Relaxed surfaces of Zr6N5 (C2/m)

Miller indices refer to the conventional cell with roughly a = 10.3 Å, b = 4.6 Å, c = 6.5 Å, beta = 108.7°. A slab's termination, or an adsorbate's site, needn't be the most stable one. Unless it was free, the lattice is the bulk crystal's, which may come from another functional.

A (010) slab (25 N and 30 Zr atoms), relaxed in r2SCAN:
55
Lattice="6.4658 0 0 -3.1796 9.7093 0 0 0 24.2322" pbc="T T F"
N 4.872 1.635 7.416
N -1.586 8.074 7.416
Zr 3.233 0 7.546
N 1.619 1.625 7.451
N 1.643 4.855 7.465
N 1.668 8.085 7.451
Zr 0 0 7.645
Zr 3.205 3.148 7.622
Zr 0.077 3.177 7.607
Zr 3.21 6.532 7.607
Zr 0.081 6.561 7.622
N 0 0 9.833
Zr 1.628 1.627 9.817
Zr 4.876 1.659 9.826
N 0.038 3.217 9.808
N 3.245 3.256 9.824
Zr -1.59 4.855 9.814
Zr 1.643 4.855 9.83
N 0.041 6.453 9.824
N 3.248 6.493 9.808
Zr -1.59 8.05 9.826
Zr 1.659 8.082 9.817
Zr 0 0 12.116
Zr 3.233 0 12.116
N 1.615 1.621 12.116
N 4.872 1.607 12.116
Zr 0.045 3.203 12.116
Zr 3.224 3.16 12.116
N 1.643 4.855 12.116
Zr 0.062 6.55 12.116
Zr 3.241 6.507 12.116
N -1.586 8.102 12.116
N 1.671 8.089 12.116
N 0 0 14.399
Zr 1.628 1.627 14.416
Zr 4.876 1.659 14.406
N 0.038 3.217 14.424
N 3.245 3.256 14.408
Zr -1.59 4.855 14.418
Zr 1.643 4.855 14.402
N 0.041 6.453 14.408
N 3.248 6.493 14.424
Zr -1.59 8.05 14.406
Zr 1.659 8.082 14.416
Zr 0 0 16.587
Zr 3.205 3.148 16.61
Zr 0.077 3.177 16.625
Zr 3.21 6.532 16.625
Zr 0.081 6.561 16.61
Zr 3.233 0 16.687
N 1.619 1.625 16.782
N 4.872 1.635 16.816
N 1.643 4.855 16.767
N -1.586 8.074 16.816
N 1.668 8.085 16.782

A (20-1) slab (15 N and 18 Zr atoms), relaxed in r2SCAN with the first 11 atoms held:
33
Lattice="4.6161 0 0 2.3081 6.843 0 0 0 26.5443" pbc="T T F"
Zr 2.308 0.041 12.088
N 4.616 0.014 12.108
Zr 4.616 2.245 12.107
N 2.308 2.272 12.087
Zr 2.308 4.565 12.097
Zr 2.308 2.302 14.324
Zr 0 0 14.391
N 2.308 0 14.391
N 4.616 2.266 14.396
N 2.308 4.577 14.386
Zr 4.616 4.541 14.457
N 2.308 2.286 7.476
N 4.616 4.577 7.463
Zr 2.308 0.019 7.606
Zr 4.616 2.386 7.612
Zr 2.308 4.497 7.609
N 2.308 0.027 9.768
Zr 2.308 2.3 9.838
N 4.616 2.281 9.782
N 2.308 4.562 9.783
Zr 4.616 4.583 9.766
Zr 2.308 6.828 9.872
Zr 4.616 2.286 16.667
Zr 2.308 4.563 16.663
N 4.616 4.591 16.7
N 2.308 6.814 16.695
Zr 4.616 6.815 16.669
Zr 4.616 0.025 18.858
Zr 2.308 2.275 18.922
Zr 4.616 4.529 18.859
N 2.308 4.566 19.039
N 4.616 6.835 19.034
N 4.616 2.267 19.061

A (110) slab (30 N and 36 Zr atoms), relaxed in r2SCAN:
66
Lattice="5.6209 0 0 1.8408 12.3667 0 0 0 27.5068" pbc="T T F"
N 1.137 0.341 7.725
Zr 1.854 2.172 8.342
Zr 0.991 5.336 8.342
Zr 4.596 11.591 8.302
Zr 5.66 8.465 8.383
N 3.708 1.124 8.903
N 2.762 4.244 8.865
N 1.83 7.281 8.872
N 6.512 10.352 8.891
Zr 4.622 3.112 9.494
Zr 2.781 9.231 9.502
Zr 7.411 12.337 9.453
Zr 3.649 6.168 9.595
N 0.89 1.936 10.244
N 5.603 5.058 10.268
N 4.66 8.146 10.271
N 3.697 11.259 10.253
Zr 2.772 0.812 11.004
Zr 1.774 3.937 10.988
Zr 6.488 6.983 10.975
Zr 5.505 10.121 10.983
N 2.786 5.891 11.674
N 6.514 12.073 11.656
Zr 5.667 1.655 12.369
Zr 4.68 4.79 12.359
Zr 3.782 7.846 12.365
Zr 2.78 10.99 12.355
N 1.837 0.526 13.086
N 0.9 3.641 13.085
N 5.574 6.712 13.081
N 4.63 9.833 13.089
Zr 1.845 5.602 13.748
Zr 2.78 2.512 13.753
Zr 6.511 8.696 13.753
Zr 5.556 11.789 13.759
N 4.661 1.384 14.422
N 3.724 4.498 14.42
N 2.772 7.558 14.418
N 1.828 10.68 14.426
Zr 0.88 0.235 15.148
Zr 5.514 3.369 15.138
Zr 3.62 9.546 15.142
Zr 4.622 6.402 15.151
N 4.616 11.501 15.833
N 0.887 5.319 15.851
Zr 3.787 1.087 16.519
Zr 2.789 4.212 16.503
Zr 1.897 7.271 16.524
Zr 6.534 10.409 16.532
N 2.742 9.246 17.236
N 7.419 12.333 17.239
N 4.671 3.089 17.263
N 3.704 6.132 17.253
Zr 3.752 11.223 17.912
Zr 0.939 1.912 18.013
Zr 4.621 8.161 18.005
Zr 5.611 5.054 18.054
N 2.799 0.78 18.642
N 1.852 3.901 18.604
N 6.511 7.04 18.616
N 5.571 10.11 18.635
Zr 1.741 8.926 19.124
Zr 3.707 2.853 19.165
Zr 2.806 5.8 19.205
Zr 6.411 12.055 19.165
N 4.424 4.683 19.782

A (13-1) slab (35 N and 42 Zr atoms), relaxed in r2SCAN with the first 30 atoms held:
77
Lattice="9.7287 0 0 2.1948 9.9782 0 0 0 25.2001" pbc="T T F"
Zr 5.362 0.884 10.747
N 6.529 5.902 10.731
N 4.887 3.125 10.983
Zr 5.984 8.114 10.983
N 3.245 0.349 11.236
Zr 4.412 5.366 11.22
Zr 2.725 2.505 11.479
N 3.824 7.549 11.481
Zr 3.29 9.737 11.73
N 0.561 1.947 11.978
Zr 1.66 6.991 11.98
Zr 9.701 4.13 12.239
N 10.869 9.147 12.224
Zr 8.129 1.382 12.476
N 9.227 6.371 12.476
N 7.584 3.595 12.728
Zr 8.752 8.612 12.713
N 5.968 0.817 12.974
Zr 7.064 5.751 12.971
Zr 5.435 3.005 13.222
Zr 3.805 0.259 13.473
N 4.901 5.193 13.47
N 3.285 2.415 13.716
Zr 4.312 7.376 13.732
Zr 2.74 4.628 13.969
N 3.837 9.617 13.969
Zr 1.168 1.88 14.205
N 2.195 6.84 14.221
N 10.308 4.062 14.467
Zr 11.404 8.996 14.464
Zr 10.015 7.271 7.623
N 8.909 2.308 7.755
N 9.538 9.319 7.774
Zr 8.547 4.306 7.892
Zr 6.999 1.493 7.967
N 8.058 6.631 7.976
N 6.477 3.851 8.241
N 4.824 1.041 8.418
Zr 7.551 8.832 8.396
Zr 5.981 5.97 8.591
Zr 4.394 3.225 8.868
N 3.843 5.424 8.936
Zr 2.737 0.518 9.085
N 2.233 2.654 9.22
Zr 3.279 7.606 9.338
Zr 1.715 4.865 9.355
N 2.818 9.822 9.509
Zr 9.856 2.058 9.602
N 10.859 7.084 9.677
Zr 10.349 9.251 9.918
N 9.226 4.272 9.956
Zr 8.705 6.5 10.263
Zr 7.038 3.742 10.517
N 8.149 8.694 10.498
Zr 9.742 6.27 14.691
Zr 8.134 3.502 14.959
N 9.197 8.443 14.956
Zr 6.414 0.644 15.237
N 7.605 5.69 15.217
N 5.939 2.893 15.484
Zr 7.009 7.903 15.587
N 4.289 0.105 15.712
Zr 5.457 5.161 15.693
Zr 3.774 2.216 15.914
N 4.856 7.296 16.015
Zr 4.322 9.493 16.079
Zr 2.689 6.79 16.375
N 1.731 1.729 16.536
Zr 1.042 3.873 16.604
N 2.247 8.888 16.754
Zr 9.313 1.152 16.876
N 10.333 6.106 16.962
Zr 9.85 8.498 17.053
N 8.759 3.336 17.269
Zr 8.311 5.519 17.31
N 7.245 0.602 17.396
Zr 6.743 2.632 17.487

A (201) slab (20 N and 24 Zr atoms), relaxed in r2SCAN with the first 18 atoms held:
44
Lattice="4.6161 0 0 -2.3081 9.451 0 0 0 27.7472" pbc="T T F"
N 0 3.335 11.382
Zr 0 5.548 11.944
N 2.308 5.548 11.944
N 0 7.761 12.507
Zr 2.308 7.773 12.537
Zr 2.308 0.489 13.015
N 0 0.549 13.067
Zr 0 2.774 13.605
N 0 4.998 14.142
Zr 2.308 5.059 14.195
Zr 0 7.225 14.672
N 2.308 7.238 14.703
Zr 0 0 15.265
N 2.308 0 15.265
N 0 2.213 15.828
Zr 2.308 2.226 15.858
Zr 0 4.392 16.336
N 2.308 4.453 16.388
N 2.308 6.884 7.562
Zr 0 6.955 7.672
N -0.001 8.975 7.991
Zr 2.308 8.99 8.159
N -0.001 1.72 8.579
Zr 2.308 1.617 8.775
N 2.307 3.833 9.225
Zr -0.001 3.783 9.289
Zr 2.308 5.993 9.582
N 0 6.062 9.65
Zr 0 8.362 10.32
Zr 0 1.123 10.909
N 2.308 1.138 10.864
Zr 2.308 3.335 11.426
Zr 2.308 6.682 16.894
N 2.308 8.923 17.428
Zr 0 8.951 17.488
Zr 0 1.747 18.059
N 2.308 1.704 18.112
Zr 2.308 4.02 18.496
N 0 3.923 18.608
Zr 0 6.13 19.05
N 2.308 6.07 19.223
Zr 2.307 8.232 19.489
N 0 8.285 19.769
Zr 2.307 0.834 20.158

A (110) slab (15 N and 18 Zr atoms), relaxed in r2SCAN with the first 11 atoms held:
33
Lattice="5.6209 0 0 -1.8901 6.1834 0 0 0 26.7975" pbc="T T F"
N 2.783 5.894 11.669
Zr 0.043 1.66 12.39
Zr -0.942 4.795 12.378
N 1.856 0.533 13.058
N 0.918 3.65 13.065
Zr 2.78 2.512 13.753
Zr 1.835 5.604 13.753
N 4.643 1.375 14.442
N 3.705 4.492 14.449
Zr 0.882 0.23 15.129
Zr -0.103 3.364 15.117
N 1.159 0.354 7.733
Zr 1.864 2.197 8.339
Zr 0.883 5.393 8.298
N 3.71 1.12 8.919
N 2.784 4.205 8.896
Zr 4.631 3.088 9.535
Zr 3.699 6.16 9.456
N 0.915 1.946 10.251
N -0.031 5.075 10.251
Zr 2.78 0.804 11.003
Zr 1.781 3.947 10.987
N 0.889 5.317 15.835
Zr 3.789 1.091 16.526
Zr 2.806 4.218 16.529
N 4.664 3.073 17.227
N 3.698 6.149 17.22
Zr 0.035 5.051 17.922
Zr 0.909 1.947 18.024
N 2.791 0.806 18.641
N 1.834 3.915 18.633
Zr 3.654 2.767 19.112
Zr 2.72 5.857 19.154

A (021) slab (25 N and 30 Zr atoms), relaxed in r2SCAN with the first 20 atoms held:
55
Lattice="7.2217 0 0 2.8893 9.2898 0 0 0 25.799" pbc="T T F"
N 6.465 4.192 11.092
Zr 4.333 8.764 11.092
Zr 6.477 6.451 11.456
Zr 1.399 4.138 11.82
N 6.489 8.711 11.82
Zr 3.619 1.68 12.186
N 8.649 6.346 12.181
N 3.58 3.957 12.536
Zr 8.636 8.602 12.536
N 5.733 1.568 12.89
Zr 3.542 6.233 12.885
Zr 5.762 3.776 13.252
N 3.561 8.493 13.252
Zr 0.684 1.462 13.616
N 7.917 3.722 13.979
Zr 5.717 8.439 13.979
N 2.856 1.357 14.341
Zr 7.937 5.981 14.346
Zr 2.843 3.613 14.695
N 7.898 8.258 14.695
Zr 2.994 4.923 7.667
Zr 5.098 2.433 7.987
N 3.048 7.001 7.962
N 5.063 4.634 8.201
Zr 2.921 9.166 8.373
N 7.153 2.219 8.512
Zr 5.049 6.885 8.71
N 5.022 9.173 8.867
Zr 7.159 4.378 9.003
Zr 2.079 2.121 9.141
N 2.143 4.425 9.605
Zr 7.07 9.142 9.687
N 4.304 2.037 10.012
Zr 2.151 6.675 10.012
Zr 4.288 4.274 10.405
N 9.331 8.92 10.362
Zr 6.452 1.901 10.728
N 4.278 6.553 10.753
Zr 4.969 1.231 15.032
N 2.837 5.903 15.087
N 5.014 3.5 15.452
Zr 2.916 8.174 15.536
Zr 5.031 5.798 15.84
N 5.027 8.03 16.155
Zr 7.209 3.435 16.317
Zr 2.201 1.01 16.438
N 7.21 5.65 16.51
Zr 7.148 7.899 16.681
N 2.142 3.283 16.853
Zr 2.077 5.634 17.115
N 4.209 0.835 17.268
Zr 4.326 3.089 17.452
N 9.164 7.743 17.538
Zr 6.192 0.623 17.96
N 6.287 2.685 18.046

A (021) slab (50 N and 60 Zr atoms), relaxed in r2SCAN:
110
Lattice="9.7287 0 0 -4.2896 13.7917 0 0 0 25.7989" pbc="T T F"
Zr 7.368 1.313 7.544
N -0.436 1.946 7.893
Zr 3.428 5.471 8.02
N -2.472 8.918 8.073
Zr 1.235 12.403 8.057
N 3.354 13.102 8.189
Zr 1.539 2.693 8.326
N 5.44 6.042 8.328
Zr -0.57 9.601 8.323
N 3.755 3.478 8.593
N 1.696 10.341 8.555
Zr 7.467 6.92 8.685
Zr -4.282 13.77 8.803
N -0.003 7.615 8.924
N 2.15 0.73 8.962
Zr 5.976 4.095 9.035
Zr 3.773 11.126 9.036
Zr 4.232 1.39 9.284
N 8.097 4.849 9.307
N 5.981 11.711 9.278
Zr 2.033 8.282 9.353
Zr 0.505 5.515 9.52
Zr -1.595 12.425 9.556
Zr 6.525 9.702 9.891
Zr 8.644 2.765 9.972
N 2.712 6.148 9.955
N 0.556 13.062 10.027
N 1.074 3.373 10.343
N -1.087 10.265 10.348
Zr 4.86 6.764 10.378
Zr 2.726 13.722 10.392
N 6.999 7.505 10.69
N 9.202 0.609 10.798
Zr 3.23 4.059 10.775
Zr 1.08 10.964 10.774
Zr 1.613 1.326 11.143
N 5.393 4.744 11.113
Zr -0.541 8.19 11.112
N 3.253 11.654 11.116
N 3.766 1.964 11.466
Zr 7.517 5.355 11.49
N 1.626 8.869 11.466
Zr 5.383 12.257 11.533
Zr 5.938 2.641 11.842
Zr 3.806 9.522 11.79
Zr 2.229 6.774 12.131
N 5.972 10.162 12.124
N 8.115 3.284 12.174
Zr 0.089 13.689 12.168
N 6.484 0.514 12.544
Zr 0.53 3.938 12.513
N 4.335 7.412 12.521
Zr -1.616 10.833 12.529
Zr 8.637 1.2 12.924
N 2.697 4.652 12.899
Zr 6.486 8.104 12.875
N 0.552 11.548 12.899
N 1.059 1.893 13.278
Zr 4.864 5.367 13.286
N -1.091 8.79 13.255
Zr 2.72 12.263 13.27
N 7.008 6.02 13.625
Zr 1.015 9.407 13.631
Zr 3.165 2.53 13.668
N 4.861 12.934 13.674
Zr -0.544 6.664 13.956
Zr -2.702 13.575 14.009
N 3.767 0.436 14.333
Zr 7.606 3.95 14.308
N 1.628 7.34 14.333
Zr 5.45 10.839 14.266
Zr 5.935 1.114 14.687
N 0.001 4.561 14.686
Zr 3.781 7.978 14.656
N -2.149 11.442 14.683
Zr 2.163 5.245 15.024
N 5.92 8.696 15.001
Zr 0.024 12.132 15.025
N 8.123 1.8 15.109
Zr 0.533 2.54 15.421
Zr -1.622 9.374 15.407
N 4.32 5.931 15.456
N 2.191 12.832 15.45
N 2.682 3.157 15.844
Zr 6.479 6.54 15.827
N 0.548 10.034 15.772
Zr 4.308 13.395 15.908
Zr 2.699 10.671 16.243
Zr 4.889 3.79 16.279
Zr 3.361 1.022 16.446
N 7.025 4.455 16.492
Zr 1.162 7.914 16.515
N 4.852 11.385 16.521
Zr -0.582 5.209 16.764
N 3.243 8.575 16.837
Zr -2.668 11.97 16.763
N 5.397 1.689 16.875
Zr 5.386 9.326 16.996
Zr 7.655 2.384 17.114
N 1.639 5.826 17.206
N -0.591 12.756 17.244
N -0.047 3.262 17.471
Zr 3.854 6.612 17.473
Zr 1.674 13.496 17.476
N -2.25 9.994 17.61
N 7.866 0.386 17.726
Zr -0.131 10.694 17.742
Zr 1.966 3.833 17.779
N 5.83 7.358 17.906
Zr -1.975 7.991 18.255
